Relaxed structures: P6/mmm MgB2(10-11) on Im-3m W(110)

2 cells of MgB2(10-11) on 4 of W(110), with [1-210] along [001]; the film is strained by +3.0% and +1.8% in the plane and −1.0% along its normal. The learned potential PET-MAD placed the film on the substrate, for up to three pairs of terminations. DFT then relaxed up to 6 Å on each side of the interface, with the rest of the substrate held and the rest of the film rigid, and the same atoms of each slab alone.

The interface (24 B, 12 Mg and 24 W atoms), relaxed in r2SCAN+rVV10:
60
Lattice="1.8238 2.5792 0 -7.295 5.1584 0 0 0 38.4" pbc="T T F"
W -1.823 1.292 7.294
W 0.913 1.292 7.294
W -5.47 3.871 7.294
W -2.735 3.872 7.294
W 0.001 0.001 9.445
W -3.646 2.58 9.445
W -0.911 2.58 9.445
W -4.558 5.16 9.445
W -1.824 1.29 11.673
W 0.912 1.29 11.673
W -5.471 3.869 11.673
W -2.736 3.869 11.673
W -0.005 0.003 13.922
W -0.905 2.574 13.908
W -4.568 5.164 13.902
W -1.819 5.154 13.899
W -5.5 3.889 16.112
W -2.734 3.867 16.084
W -1.804 1.275 16.163
W 0.895 1.301 16.187
W -3.681 2.603 18.276
W -4.531 5.138 18.27
W -0.978 2.626 18.372
W -5.457 7.727 18.566
B -0.699 4.362 20.069
B -5.531 5.845 20.137
B -2.144 3.449 20.499
Mg -3.023 6.006 20.608
Mg -0.084 1.993 20.817
B -5.032 7.426 20.905
B -3.061 4.098 22.208
B 1.489 2.815 22.377
Mg -0.563 4.266 22.666
Mg -5.119 5.553 22.668
B -2.551 5.672 22.893
B 0.156 1.823 23.087
B -0.749 2.463 24.422
B -3.466 6.319 24.38
Mg -2.783 3.901 24.733
Mg 1.784 2.606 24.775
B -0.269 4.058 25.092
B -4.828 5.348 25.092
B -1.158 4.685 26.486
B -5.718 5.975 26.486
Mg -0.455 2.258 26.817
Mg -5.014 3.547 26.817
B -2.513 3.713 27.177
B -7.072 5.002 27.177
B -0.655 0.466 28.594
B -3.391 4.335 28.594
Mg -2.691 1.906 28.827
Mg -5.427 5.775 28.827
B -0.13 2.029 29.277
B -4.689 3.319 29.277
B -1.017 2.665 30.851
B -5.577 3.954 30.851
Mg -0.297 0.215 31.023
Mg -3.033 4.083 31.023
B -2.272 1.619 31.163
B -5.007 5.487 31.163

The strained slab of P6/mmm MgB2(10-11) alone (24 B and 12 Mg atoms), relaxed in r2SCAN+rVV10:
36
Lattice="1.8238 2.5792 0 -7.295 5.1584 0 0 0 24" pbc="T T F"
B -0.999 4.575 6.543
B -5.559 5.864 6.543
Mg -0.23 2.096 6.744
Mg -2.966 5.965 6.744
B -2.242 3.519 6.855
B -4.978 7.388 6.855
B 1.444 2.846 8.488
B -3.115 4.136 8.488
Mg -0.548 4.254 8.933
Mg -5.107 5.544 8.933
B 0.153 1.825 9.15
B -2.583 5.694 9.15
B -0.745 2.46 10.599
B -3.481 6.328 10.599
Mg 1.771 2.615 10.96
Mg -2.789 3.905 10.96
B -0.275 4.061 11.304
B -4.834 5.351 11.304
B -1.164 4.689 12.697
B -5.724 5.978 12.697
Mg -0.461 2.261 13.029
Mg -5.021 3.55 13.029
B -2.519 3.716 13.388
B -7.078 5.005 13.388
B -0.661 0.469 14.806
B -3.397 4.338 14.806
Mg -2.697 1.909 15.038
Mg -5.433 5.778 15.038
B -0.136 2.033 15.488
B -4.695 3.322 15.488
B -1.023 2.668 17.062
B -5.583 3.957 17.062
Mg -0.304 0.218 17.235
Mg -3.039 4.087 17.235
B -2.278 1.622 17.374
B -5.013 5.49 17.374
